Relaxed structures from a DFT study of the gas-phase protolysis BCl3 + H2O2 → BCl2OOH + HCl

They can include metastable forms and fragments. Learned potentials proposed many of the starting structures.

A free molecule (1 B, 2 Cl, 1 H and 2 O atoms, singlet), relaxed in ωB97X-D3(BJ):
6
pbc="F F F"
O 1.137 0.088 -0.987
H 1.323 0.812 -1.605
O -0.036 0.617 -0.371
B -0.556 -0.2 0.583
Cl 0.131 -1.734 1.026
Cl -2 0.416 1.355

The reactants' complex (1 B, 3 Cl, 2 H and 2 O atoms, singlet), relaxed in ωB97X-D3(BJ):
8
pbc="F F F"
Cl -1.449 1.009 0.612
B -0.491 0.178 -0.707
Cl -1.334 -1.225 -1.457
Cl 0.377 1.287 -1.797
O 0.705 -0.637 0.142
H 0.291 -1.414 0.569
O 1.314 0.092 1.195
H 0.586 0.71 1.443
